Relaxed surfaces of Ta2O5 (C2/m)

Miller indices refer to the conventional cell with roughly a = 42.6 Å, b = 3.8 Å, c = 9.4 Å, beta = 104.7°. A slab's termination, or an adsorbate's site, needn't be the most stable one. Unless it was free, the lattice is the bulk crystal's, which may come from another functional.

A (110) slab (120 O and 48 Ta atoms), relaxed in r2SCAN with the first 64 atoms held:
168
Lattice="9.3778 0 0 -3.9289 20.6857 0 0 0 27.8079" pbc="T T F"
O -1.518 16.033 11.618
O 4.627 17.043 11.712
O 0.596 18.425 11.84
O -2.316 20.116 11.997
O 3.836 20.195 12.005
O 4.853 1.201 12.161
O 0.822 2.583 12.29
O 6.967 3.593 12.383
O 3.912 4.954 12.51
O 0.543 5.77 12.585
O 6.384 7.495 12.745
O 3.068 9.031 12.888
O 0.249 10.494 13.024
Ta 2.078 10.918 13.063
O 3.674 12.065 13.17
Ta -0.858 12.189 13.181
O 6.588 12.454 13.206
O 1.216 12.662 13.225
Ta 4.985 13.427 13.296
O -0.648 14.136 13.362
Ta 1.476 14.648 13.409
O 3.38 15.042 13.446
O 5.928 15.405 13.48
Ta -1.602 15.891 13.525
O 0.52 16.302 13.563
Ta 4.332 16.829 13.612
O 2.693 17.691 13.692
O -1.537 17.849 13.706
Ta 0.768 18.321 13.75
O 5.268 18.705 13.786
Ta -2.363 19.664 13.875
O -0.392 19.984 13.904
O 1.912 19.975 13.904
Ta 3.882 20.295 13.933
O 0.18 0.568 14.022
Ta 4.681 0.951 14.058
O 6.986 1.423 14.102
O 2.756 1.582 14.116
Ta 1.117 2.444 14.196
O 4.929 2.971 14.245
Ta 7.051 3.382 14.283
O -0.479 3.868 14.328
O 2.069 4.231 14.362
Ta 3.973 4.625 14.399
O 6.097 5.137 14.446
Ta 0.464 5.846 14.512
O 4.233 6.611 14.583
O -1.139 6.819 14.602
Ta 6.307 7.083 14.627
O 1.775 7.208 14.638
Ta 3.371 8.355 14.745
O 5.2 8.779 14.784
O 2.381 10.242 14.92
O -0.935 11.778 15.062
O 4.906 13.503 15.223
O 1.537 14.319 15.298
O -1.518 15.68 15.424
O 4.627 16.69 15.518
O 0.596 18.072 15.647
O -2.316 19.763 15.803
O 3.836 19.842 15.811
O 4.853 0.848 15.968
O 0.822 2.23 16.096
O 6.967 3.24 16.19
O -1.16 12.739 7.546
O 3.679 20.396 8.288
O 4.674 1.768 8.358
O 4.004 12.239 8.758
O 0.568 11.035 8.912
O 2.899 9.473 9.064
Ta -0.653 12.555 9.195
O 1.611 13.23 9.227
O 6.02 16.806 9.156
Ta 2.385 11.284 9.285
O 6.572 14.532 9.255
O 3.35 15.747 9.252
O 0.459 16.771 9.323
O -0.394 14.601 9.425
O 0.656 6.055 9.51
O -0.445 20.189 9.457
O 6.835 11.823 9.631
Ta 5.526 13.078 9.623
Ta 1.607 15.097 9.64
Ta -1.609 16.181 9.797
O 2.655 18.179 9.795
O 0.193 0.924 9.919
Ta 4.396 17.393 9.93
O 5.323 19.175 9.941
Ta 7.641 0.077 9.986
Ta 4.555 1.324 10.029
O -0.662 3.543 9.974
O -1.421 18.19 9.968
O 6.849 1.892 10.146
O 2.262 3.991 10.085
O 5.536 5.641 10.093
Ta 0.708 18.668 10.058
O 1.737 20.351 10.145
Ta -2.306 20.148 10.201
O 2.479 1.399 10.286
O 4.897 3.366 10.446
O -1.421 8.096 10.411
Ta 0.932 2.686 10.48
O 3.158 6.76 10.521
Ta 6.872 3.859 10.608
O 4.99 8.563 10.628
Ta 3.759 4.963 10.705
Ta 3.023 8.629 10.816
Ta 6.389 7.314 10.927
O 7.689 5.681 11.012
Ta 0.035 6.751 10.953
O 1.2 8.331 11.108
O 2.536 10.878 11.108
O -0.747 12.333 11.313
O 4.937 13.547 11.317
O 1.681 14.997 11.414
O 3.836 4.486 16.214
O 0.613 5.544 16.415
O 6.429 7.249 16.459
O 2.943 8.603 16.659
O 1.224 12.231 16.695
Ta -0.842 11.833 16.872
Ta 2.07 10.535 17.047
Ta 5.032 12.98 16.978
O 3.685 11.634 17.209
O 6.61 11.895 17.176
O 0.112 10.209 17.265
O 3.542 14.436 17.339
Ta 4.507 16.206 17.304
O -0.647 13.649 17.356
Ta 1.505 14.118 17.462
O 5.952 14.539 17.575
O 0.63 15.796 17.644
Ta 3.861 20.272 17.608
O -0.242 19.683 17.728
Ta 4.649 0.644 17.763
Ta -1.521 15.542 17.789
O 2.989 17.087 17.765
O -0.98 17.449 17.781
Ta -2.258 18.904 17.816
Ta 1.073 2.225 17.903
O -3.194 16.914 17.863
Ta 0.987 17.864 17.95
O 6.609 1.176 18.016
O 2.683 1.319 18.007
O 5.079 19.009 18.013
O 2.102 19.635 18.009
O 4.14 6.333 18.113
O 9.108 0.957 18.232
Ta 0.41 5.508 18.23
O -0.455 3.689 18.339
O 1.946 3.986 18.313
O 4.794 2.59 18.371
Ta 6.946 3.089 18.448
O 5.998 4.806 18.357
O -1.167 6.41 18.404
Ta 3.935 4.351 18.491
Ta 3.227 8.014 18.481
Ta 6.193 6.775 18.564
O 4.974 8.507 18.717
O 2.352 9.767 18.739
O 1.686 6.799 18.869
O 1.686 13.456 19.055
O -2.191 19.531 19.41
O -1.52 15.217 19.469
O 0.96 17.809 19.659
O 7.099 2.865 20.148
O 3.779 4.572 20.192
O 6.364 6.893 20.27

A (50-1) slab (120 O and 48 Ta atoms), relaxed in r2SCAN with the first 58 atoms held:
168
Lattice="3.8226 0 0 0 54.7024 0 0 0 25.0946" pbc="T T F"
O 0 25.224 10.582
O 1.911 23.723 10.981
Ta 0 23.146 11.083
O 0 18.918 11.157
O 0 40.892 11.28
O 1.911 45.15 11.258
O 1.911 11.249 11.359
Ta 1.911 47.427 11.399
Ta 1.911 40.95 11.458
O 0 47.183 11.507
O 0 6.632 11.627
Ta 0 11.071 11.576
O 0 13.186 11.569
Ta 0 16.963 11.598
O 1.911 17.045 11.638
O 0 21.259 11.587
O 1.911 32.832 11.678
O 0 34.793 11.692
O 1.911 38.93 11.683
Ta 1.911 28.694 11.851
Ta 1.911 34.959 11.939
Ta 0 4.752 12
O 1.911 49.217 11.963
O 0 1.352 12.051
O 1.911 4.596 12.055
O 1.911 26.684 12.138
O 0 28.567 12.064
O 0 9.156 12.154
O 1.911 42.694 12.491
O 1.911 36.689 12.604
O 0 15.524 12.941
O 1.911 20.084 13.04
O 0 23.328 13.043
O 0 50.815 13.031
O 1.911 52.699 12.957
Ta 0 19.929 13.095
O 1.911 30.165 13.131
Ta 1.911 44.424 13.155
Ta 1.911 50.689 13.244
O 1.911 40.452 13.412
O 0 44.59 13.402
O 1.911 46.551 13.417
O 0 3.421 13.508
O 1.911 7.636 13.456
Ta 0 7.717 13.497
O 0 11.495 13.526
Ta 0 13.61 13.518
O 0 18.049 13.468
O 0 32.2 13.588
Ta 1.911 38.433 13.637
O 1.911 13.431 13.736
Ta 1.911 31.956 13.695
O 1.911 34.233 13.837
O 0 38.491 13.814
O 0 5.762 13.937
Ta 0 1.535 14.012
O 1.911 0.958 14.114
O 0 54.159 14.512
O 1.911 0.258 6.956
O 0 52.833 7.034
O 0 47.895 7.238
O 1.911 16.896 7.421
Ta 0 54.518 7.388
O 1.911 10.552 7.463
O 0 35.443 7.605
O 0 41.165 7.654
O 1.911 43.267 7.681
Ta 1.911 47.59 7.742
O 0 14.86 7.786
O 1.911 4.37 7.879
O 0 8.483 7.96
Ta 0 10.342 8.006
Ta 0 16.844 7.97
O 1.911 37.479 8.036
O 1.911 45.827 7.97
O 0 28.853 8.124
O 1.911 30.948 8.118
Ta 1.911 41.472 8.137
O 0 2.326 8.229
Ta 1.911 35.472 8.163
Ta 0 4.205 8.413
O 0 18.659 8.479
O 1.911 25.889 8.574
Ta 1.911 29.124 8.581
O 1.911 33.686 8.675
O 0 12.205 8.811
O 0 6.079 9.019
O 0 54.521 9.3
Ta 0 13.936 9.434
O 1.911 20.298 9.446
O 0 22.211 9.419
O 1.911 40.008 9.447
Ta 1.911 44.338 9.408
O 0 44.567 9.395
O 1.911 48.015 9.477
Ta 0 20.253 9.707
O 0 9.946 9.844
O 1.911 14.164 9.773
O 0 16.261 9.801
Ta 1.911 32.058 9.763
Ta 1.911 38.019 9.842
Ta 0 7.772 9.859
O 0 32.129 9.886
O 1.911 42.406 9.886
O 1.911 27.851 10.024
O 1.911 35.918 10.024
O 1.911 1.766 10.147
O 1.911 7.959 10.109
O 0 37.881 10.082
Ta 0 1.503 10.156
O 0 3.768 10.292
Ta 1.911 25.775 10.333
O 1.911 30.113 10.352
O 1.911 49.27 14.742
O 0 20.912 14.802
Ta 1.911 53.608 14.761
O 1.911 22.915 14.948
Ta 0 23.177 14.939
O 1.911 16.721 14.986
O 0 41.502 15.013
O 1.911 43.465 15.071
O 1.911 51.531 15.07
Ta 0 16.908 15.235
O 1.911 36.977 15.209
O 0 47.254 15.208
O 0 8.419 15.294
O 1.911 10.517 15.322
O 0 14.734 15.25
Ta 1.911 41.364 15.252
Ta 1.911 47.325 15.332
Ta 0 4.428 15.388
O 1.911 4.382 15.648
O 1.911 31.368 15.617
O 1.911 39.375 15.647
O 0 2.469 15.675
Ta 0 10.745 15.661
O 0 34.816 15.699
Ta 1.911 35.045 15.687
O 0 24.862 15.795
O 0 18.602 16.076
O 0 12.476 16.284
O 1.911 45.697 16.42
Ta 1.911 50.258 16.514
O 1.911 53.494 16.521
O 0 6.021 16.616
Ta 0 20.476 16.682
O 0 22.354 16.866
Ta 1.911 43.911 16.932
Ta 1.911 37.911 16.958
O 1.911 48.435 16.977
O 0 50.53 16.971
Ta 0 7.837 17.124
Ta 0 14.338 17.088
O 0 16.198 17.135
O 1.911 33.556 17.125
O 1.911 41.903 17.059
O 1.911 20.31 17.216
O 0 9.821 17.309
Ta 1.911 31.793 17.353
O 1.911 36.116 17.414
O 0 38.218 17.441
O 0 43.94 17.489
O 1.911 14.128 17.631
O 1.911 7.785 17.674
Ta 0 24.865 17.707
O 0 31.487 17.856
O 1.911 24.422 18.138
O 0 26.55 18.061

A (511) slab (160 O and 64 Ta atoms), relaxed in r2SCAN with the first 82 atoms held:
224
Lattice="10.127 0 0 1.4385 23.3065 0 0 0 27.5457" pbc="T T F"
Ta 8.676 0.004 11.538
O 5.646 6.263 11.497
O 0.167 1.163 11.67
O 8.193 12.313 11.803
Ta 5.036 18.432 11.778
O 1.399 19.57 11.833
O 8.664 16.92 11.917
Ta 2.452 15.752 12.005
O 2.552 2.518 12.052
O 4.564 4.134 12.125
O 5.19 9.078 12.131
O 10.328 8.994 12.21
Ta 1.679 10.295 12.203
Ta 9.887 13.012 12.214
O 1.238 14.312 12.208
O 6.376 14.229 12.286
O 7.001 19.172 12.293
Ta 9.113 7.554 12.412
O 9.014 20.789 12.365
O 2.901 6.386 12.501
O 10.167 3.736 12.584
Ta 6.529 4.874 12.639
O 3.373 10.994 12.614
O 11.398 22.143 12.748
O 5.92 17.044 12.921
Ta 2.889 23.303 12.88
Ta 4.335 2.298 12.991
O 8.24 5.632 13.028
O 3.936 15.172 12.997
O 6.35 21.741 12.967
O 7.912 0.578 13.216
O 2.477 8.899 13.31
Ta 10.531 20.313 13.317
O 3.276 0.629 13.387
O 10.804 11.513 13.431
O 1.657 16.791 13.424
Ta 7.887 17.873 13.389
O 4.392 19.245 13.386
O 6.47 3.124 13.538
O 0.473 6.404 13.707
Ta 4.397 9.684 13.78
Ta 5.725 15.279 13.766
O 9.65 18.559 13.839
O 3.653 21.839 14.007
O 8.466 8.172 14.122
O 9.446 13.45 14.114
O 5.408 1.028 14.159
Ta 9.719 4.65 14.229
O 5.73 5.718 14.159
Ta 2.236 7.09 14.157
O 7.646 16.064 14.236
O 0.772 1.078 14.33
O 6.186 9.791 14.549
O 1.882 19.331 14.518
O 3.773 3.221 14.578
O 4.203 7.919 14.625
Ta 5.788 22.665 14.555
Ta 7.234 1.66 14.666
O 8.851 2.82 14.798
O 6.75 13.969 14.932
Ta 3.593 20.089 14.906
O 7.222 18.576 15.045
O 10.083 21.227 14.961
Ta 11.136 17.409 15.133
O 1.109 4.174 15.181
O 3.121 5.791 15.253
O 3.747 10.734 15.259
O 8.885 10.651 15.338
Ta 10.363 11.951 15.331
Ta 8.444 14.668 15.343
O 9.922 15.968 15.336
O 4.933 15.885 15.415
O 5.558 20.829 15.421
Ta 7.671 9.211 15.541
O 7.571 22.445 15.493
O 1.458 8.043 15.629
O 8.724 5.393 15.713
O 1.93 12.65 15.742
Ta 5.087 6.531 15.768
O 8.517 0.493 15.876
Ta 10.135 1.653 16.008
O 4.477 18.7 16.049
O 5.665 4.672 6.994
O 3.067 2.686 7.099
O 8.567 7.078 7.447
O 9.824 20.874 7.46
O 0.483 0.455 7.614
O 7.349 18.608 7.561
Ta 7.094 5.971 7.667
O 10.166 12.017 7.72
O 3.367 13.685 7.754
O 5.361 16.065 7.936
Ta 4.694 3.325 7.996
Ta 2.344 1.153 8.089
O 2.447 10.494 8.242
Ta 10.987 22.24 8.221
O 8.064 4.552 8.266
O 0.504 5.573 8.251
O 1.962 7.733 8.316
O 4.342 22.637 8.26
Ta 8.898 19.426 8.421
O 8.541 23.236 8.487
O 4.357 1.364 8.644
O 2.35 21.312 8.566
O 6.394 2.547 8.714
Ta 10.193 7.178 8.747
O 10.387 15.457 8.713
Ta 6.773 17.049 8.69
O 9.962 9.323 8.756
Ta 10.783 10.971 8.92
Ta 4.263 14.661 8.856
Ta 3.147 8.958 9.05
O 6.387 6.769 9.085
O 10.746 19.031 9.078
O 8.706 17.613 9.224
O 5.095 9.174 9.257
O 7.804 12.419 9.264
O 4.213 4.369 9.369
O 7.541 15.462 9.492
Ta 8.005 3.22 9.648
Ta 5.93 0.604 9.688
O 1.873 1.835 9.654
O 9.837 3.14 9.715
O 5.44 13.571 9.774
O 3.462 19.538 9.764
O 8.103 20.282 9.777
Ta 4.186 21.435 9.753
O 6.128 22.258 10.033
O 10.644 22.273 10.041
Ta 9.528 16.043 10.101
O 5.866 17.741 10.102
O 3.893 7.223 10.156
O 3.109 15.29 10.224
Ta 1.896 18.631 10.359
O 7.878 1.45 10.477
Ta 7.275 13.545 10.476
O 9.791 6.892 10.612
O 2.276 9.443 10.583
O 1.959 4.712 10.661
Ta 5.785 8.065 10.68
O 1.088 16.92 10.79
O 10.843 11.681 10.908
O 5.374 20.241 10.934
O 7.359 4.207 11.008
Ta 3.652 5.528 11.038
O 9.158 14.34 10.995
Ta 1.076 3.111 11.111
O 3.474 22.404 11.119
O 8.226 22.713 11.122
O 5.199 1.61 11.426
O 7.588 8.098 11.396
O 3.391 17.578 11.445
Ta 7.164 21.072 11.436
O 3.485 0.047 16.12
Ta 2.959 3.891 16.11
O 6.731 7.385 16.1
O 2.535 16.865 16.15
O 1.897 2.25 16.424
O 6.649 2.559 16.426
Ta 9.047 21.852 16.435
Ta 6.471 19.435 16.507
O 2.763 20.755 16.537
O 4.749 4.722 16.611
O 0.965 10.623 16.551
O 9.406 13.282 16.637
O 9.035 8.043 16.756
Ta 4.337 16.897 16.866
O 10.458 18.071 16.934
O 8.164 20.251 16.885
O 7.847 15.52 16.962
O 0.806 0.207 17.068
Ta 2.848 11.418 17.07
Ta 8.227 6.332 17.186
O 7.014 9.673 17.321
O 4.257 7.222 17.443
Ta 0.594 8.92 17.445
O 6.23 17.74 17.39
O 3.994 2.705 17.512
O 9.606 2.69 17.504
Ta 5.936 3.528 17.792
O 2.02 4.681 17.769
O 6.661 5.425 17.782
O 4.682 11.392 17.771
O 10.413 21.823 17.831
Ta 2.754 1.052 17.858
Ta 2.118 21.743 17.897
O 8.249 23.128 17.892
O 2.582 9.501 18.053
O 5.909 20.594 18.177
O 1.416 7.35 18.322
O 2.319 12.544 18.282
O 5.028 15.789 18.288
O 9.503 5.932 18.468
Ta 6.976 16.005 18.496
O 3.736 18.194 18.46
Ta 9.466 13.992 18.626
Ta 5.86 10.302 18.69
O 9.863 9.506 18.833
O 10.287 15.64 18.789
Ta 10.056 17.784 18.799
O 3.729 22.416 18.831
O 4.327 0.293 18.902
Ta 3.35 7.914 18.855
O 7.773 3.651 18.979
O 1.582 1.727 19.059
Ta 1.225 5.537 19.124
O 8.161 17.229 19.229
O 5.781 2.326 19.286
Ta 9.263 2.723 19.324
O 7.676 14.469 19.303
O 9.619 19.39 19.294
O 2.058 20.411 19.279
Ta 6.34 0.503 19.457
Ta 5.429 21.638 19.549
O 4.761 8.898 19.609
O 6.755 11.278 19.792
O 10.083 12.946 19.826
O 8.201 1.201 19.932
Ta 3.029 18.992 19.879
O 2.774 6.355 19.984
O 0.299 4.089 20.086
O 1.555 17.885 20.099
O 7.056 22.277 20.446
O 4.458 20.291 20.551

A (60-1) slab (80 O and 32 Ta atoms), relaxed in r2SCAN with the first 40 atoms held:
112
Lattice="3.8226 0 0 1.9113 30.6404 0 0 0 27.318" pbc="T T F"
O 1.911 8.103 11.535
Ta 3.823 26.399 11.491
O 3.823 4.88 11.906
Ta 1.911 4.732 11.978
O 3.823 21.995 12.052
O 1.911 0.339 12.333
O 3.823 24.563 12.285
O 1.911 2.907 12.566
Ta 3.823 20.171 12.64
O 1.911 20.022 12.712
O 3.823 16.799 13.083
Ta 3.823 29.144 13.127
Ta 1.911 8.154 13.429
O 3.823 27.044 13.378
O 1.911 28.992 13.364
O 1.911 5.876 13.551
O 3.823 7.924 13.564
O 1.911 9.998 13.783
O 1.911 23.203 13.754
Ta 3.823 23.289 13.785
O 3.823 1.649 14.064
Ta 1.911 1.727 14.233
O 3.823 19.022 14.291
O 1.911 13.57 14.369
O 3.823 21.398 14.448
O 3.823 11.708 14.659
O 3.823 30.387 14.69
Ta 1.911 11.606 14.885
Ta 3.823 17.207 15.009
O 1.911 3.579 15.059
O 1.911 16.645 15.176
O 1.911 26.279 15.176
O 3.823 24.329 15.388
Ta 3.823 26.472 15.402
Ta 1.911 5.374 15.52
O 1.911 7.517 15.534
O 3.823 5.567 15.746
O 3.823 15.2 15.745
Ta 1.911 14.639 15.913
O 3.823 28.267 15.863
O 1.911 16.313 6.855
O 1.911 3.447 7.07
Ta 3.823 16.123 7.449
O 1.911 25.289 7.369
O 1.911 6.679 7.975
Ta 3.823 25.343 7.954
O 3.823 14.486 8.117
O 3.823 27.17 8.336
Ta 1.911 4.568 8.392
O 3.823 11.655 8.428
O 3.823 23.408 8.371
O 3.823 4.866 8.589
O 1.911 19.306 8.678
O 1.911 28.978 8.842
O 3.823 17.22 8.907
Ta 3.823 19.43 9.236
Ta 3.823 29.023 9.248
O 3.823 8.26 9.412
O 1.911 9.868 9.434
O 1.911 0.201 9.452
Ta 1.911 7.557 9.57
Ta 3.823 10.294 9.636
O 3.823 21.172 9.605
O 1.911 13.318 9.655
Ta 3.823 13.219 9.807
O 3.823 25.186 9.884
O 1.911 3.437 10.111
Ta 3.823 23.181 10.287
O 1.911 5.916 10.388
O 1.911 23.207 10.502
O 3.823 1.549 10.711
Ta 1.911 1.656 10.821
O 1.911 16.849 10.949
O 3.823 11.634 10.957
O 3.823 14.774 10.973
O 3.823 18.869 11.034
O 3.823 28.444 11.077
O 1.911 26.538 11.188
Ta 3.823 16.615 11.269
Ta 3.823 20.312 16.113
O 1.911 20.071 16.162
O 1.911 1.414 16.253
O 1.911 10.567 16.494
O 3.823 18.237 16.543
O 1.911 12.974 16.733
O 1.911 29.928 16.821
Ta 3.823 30.077 16.835
O 3.823 8.737 17.146
Ta 1.911 8.447 17.268
O 3.823 21.757 17.281
O 1.911 23.735 17.275
O 3.823 25.93 17.298
O 1.911 4.548 17.469
Ta 3.823 23.789 17.56
O 3.823 2.51 17.893
O 1.911 15.343 17.876
Ta 1.911 2.263 18.119
Ta 1.911 11.491 18.281
O 1.911 6.998 18.385
O 3.823 11.814 18.399
O 3.823 28.361 18.384
O 1.911 0.451 18.547
O 1.911 9.791 18.892
Ta 3.823 26.708 19.056
Ta 1.911 5.178 19.211
O 3.823 24.458 19.241
O 1.911 13.169 19.641
Ta 1.911 14.937 19.633
O 1.911 26.661 19.616
O 1.911 3.347 19.737
O 3.823 5.435 19.707
O 3.823 15.336 20.123

A (20-1) slab (80 O and 32 Ta atoms), relaxed in r2SCAN with the first 66 atoms held:
112
Lattice="3.8226 0 0 1.9113 20.9686 0 0 0 33.2284" pbc="T T F"
Ta 3.823 4.656 11.739
O 1.911 7.87 11.71
Ta 3.823 8.134 11.741
O 3.823 18.206 11.837
Ta 3.823 1.152 11.95
O 1.911 1.416 11.852
Ta 1.911 14.465 11.878
Ta 1.911 18.256 11.913
O 1.911 4.674 12.036
O 3.823 14.249 11.998
O 3.823 2.981 13.012
O 3.823 6.359 13.039
O 3.823 9.395 13.132
O 1.911 15.088 13.726
O 3.823 0.533 13.846
O 1.911 18.124 13.819
O 3.823 19.809 14.822
Ta 3.823 2.362 14.908
Ta 3.823 6.227 14.945
O 1.911 10.234 14.86
O 1.911 2.098 15.006
O 1.911 6.276 15.021
Ta 3.823 10.017 14.98
Ta 1.911 16.348 15.117
O 3.823 16.613 15.148
Ta 1.911 19.827 15.119
O 3.823 4.306 15.377
O 3.823 8.136 15.552
O 3.823 11.897 15.748
O 1.911 18.242 16.39
O 3.823 0.016 16.567
O 1.911 15.251 16.662
O 3.823 2.416 16.904
O 3.823 6.218 17.107
O 3.823 9.94 17.106
O 1.911 4.312 17.548
Ta 3.823 11.822 17.624
Ta 3.823 4.273 17.73
Ta 3.823 8.029 17.735
O 1.911 8.191 17.766
O 1.911 12.371 17.828
O 3.823 13.869 18.242
Ta 3.823 0.999 18.339
O 3.823 18.049 18.304
Ta 1.911 18.211 18.335
Ta 1.911 14.418 18.446
O 1.911 0.959 18.522
O 1.911 16.3 18.964
O 1.911 20.022 18.962
O 3.823 2.856 19.165
O 3.823 10.989 19.408
O 3.823 5.256 19.503
O 3.823 7.998 19.679
O 1.911 14.343 20.322
O 1.911 18.104 20.517
O 3.823 0.965 20.692
O 1.911 9.627 20.922
Ta 3.823 6.413 20.95
Ta 3.823 9.892 20.952
O 3.823 19.964 21.048
O 1.911 3.173 21.063
Ta 1.911 16.223 21.09
Ta 1.911 20.013 21.125
Ta 3.823 2.909 21.161
O 1.911 6.431 21.247
O 3.823 16.006 21.209
O 1.911 13.453 7.538
O 3.823 0.674 7.672
O 3.823 4.476 7.84
O 3.823 8.21 7.761
O 1.911 2.55 8.202
O 1.911 6.416 8.199
O 1.911 10.446 8.35
Ta 3.823 2.593 8.491
Ta 3.823 6.259 8.452
Ta 3.823 9.901 8.527
O 3.823 16.403 8.598
O 3.823 11.951 8.989
O 3.823 20.099 8.976
Ta 1.911 12.641 9.085
Ta 1.911 20.424 9.098
Ta 1.911 16.445 9.151
O 1.911 18.297 9.522
O 1.911 14.601 9.747
O 3.823 1.184 9.965
O 3.823 9.33 10.245
O 3.823 3.537 10.256
O 3.823 6.26 10.351
O 1.911 12.695 11.135
O 1.911 16.432 11.132
O 1.911 20.169 11.366
O 3.823 4.709 22.23
O 3.823 8.041 22.3
O 3.823 11.071 22.342
O 3.823 2.163 22.938
O 1.911 17.057 22.877
O 1.911 19.81 22.996
O 1.911 11.034 24.119
O 1.911 0.651 24.194
O 1.911 3.87 24.16
Ta 3.823 4.031 24.178
O 1.911 7.451 24.169
Ta 3.823 7.617 24.188
Ta 1.911 18.435 24.328
Ta 3.823 11.004 24.387
Ta 3.823 0.837 24.516
O 3.823 18.072 24.712
O 3.823 5.763 24.883
O 3.823 9.203 25.168
O 1.911 20.039 25.413
O 3.823 2.418 25.47
O 3.823 12.356 25.508

A (20-1) slab (80 O and 32 Ta atoms), relaxed in r2SCAN with the first 66 atoms held:
112
Lattice="3.8226 0 0 1.9113 20.9686 0 0 0 33.2284" pbc="T T F"
Ta 3.823 4.656 11.739
O 1.911 7.87 11.71
Ta 3.823 8.134 11.741
O 3.823 18.206 11.837
Ta 3.823 1.152 11.95
O 1.911 1.416 11.852
Ta 1.911 14.465 11.878
Ta 1.911 18.256 11.913
O 1.911 4.674 12.036
O 3.823 14.249 11.998
O 3.823 2.981 13.012
O 3.823 6.359 13.039
O 3.823 9.395 13.132
O 1.911 15.088 13.726
O 3.823 0.533 13.846
O 1.911 18.124 13.819
O 3.823 19.809 14.822
Ta 3.823 2.362 14.908
Ta 3.823 6.227 14.945
O 1.911 10.234 14.86
O 1.911 2.098 15.006
O 1.911 6.276 15.021
Ta 3.823 10.017 14.98
Ta 1.911 16.348 15.117
O 3.823 16.613 15.148
Ta 1.911 19.827 15.119
O 3.823 4.306 15.377
O 3.823 8.136 15.552
O 3.823 11.897 15.748
O 1.911 18.242 16.39
O 3.823 0.016 16.567
O 1.911 15.251 16.662
O 3.823 2.416 16.904
O 3.823 6.218 17.107
O 3.823 9.94 17.106
O 1.911 4.312 17.548
Ta 3.823 11.822 17.624
Ta 3.823 4.273 17.73
Ta 3.823 8.029 17.735
O 1.911 8.191 17.766
O 1.911 12.371 17.828
O 3.823 13.869 18.242
Ta 3.823 0.999 18.339
O 3.823 18.049 18.304
Ta 1.911 18.211 18.335
Ta 1.911 14.418 18.446
O 1.911 0.959 18.522
O 1.911 16.3 18.964
O 1.911 20.022 18.962
O 3.823 2.856 19.165
O 3.823 10.989 19.408
O 3.823 5.256 19.503
O 3.823 7.998 19.679
O 1.911 14.343 20.322
O 1.911 18.104 20.517
O 3.823 0.965 20.692
O 1.911 9.627 20.922
Ta 3.823 6.413 20.95
Ta 3.823 9.892 20.952
O 3.823 19.964 21.048
O 1.911 3.173 21.063
Ta 1.911 16.223 21.09
Ta 1.911 20.013 21.125
Ta 3.823 2.909 21.161
O 1.911 6.431 21.247
O 3.823 16.006 21.209
O 1.911 13.453 7.537
O 3.823 0.683 7.676
O 3.823 8.216 7.748
O 3.823 4.489 7.842
O 1.911 2.57 8.191
O 1.911 6.438 8.219
O 1.911 10.448 8.342
Ta 3.823 2.591 8.492
Ta 3.823 6.263 8.456
Ta 3.823 9.9 8.522
O 3.823 16.403 8.598
O 3.823 11.95 8.99
O 3.823 20.1 8.969
Ta 1.911 12.641 9.084
Ta 1.911 20.422 9.101
Ta 1.911 16.444 9.15
O 1.911 18.299 9.518
O 1.911 14.602 9.746
O 3.823 1.186 9.963
O 3.823 9.326 10.238
O 3.823 3.536 10.254
O 3.823 6.259 10.354
O 1.911 12.695 11.133
O 1.911 16.434 11.131
O 1.911 20.169 11.356
O 3.823 4.71 22.238
O 3.823 8.053 22.288
O 3.823 11.093 22.332
O 3.823 2.15 22.932
O 1.911 17.05 22.876
O 1.911 19.797 22.993
O 1.911 7.351 24.093
O 1.911 0.635 24.186
O 1.911 3.854 24.151
Ta 3.823 4.015 24.187
Ta 3.823 7.566 24.183
O 1.911 10.76 24.173
Ta 3.823 10.927 24.335
Ta 1.911 18.424 24.329
Ta 3.823 0.824 24.509
O 3.823 18.061 24.712
O 3.823 5.724 24.932
O 3.823 9.108 25.187
O 3.823 12.374 25.329
O 1.911 20.028 25.411
O 3.823 2.4 25.47
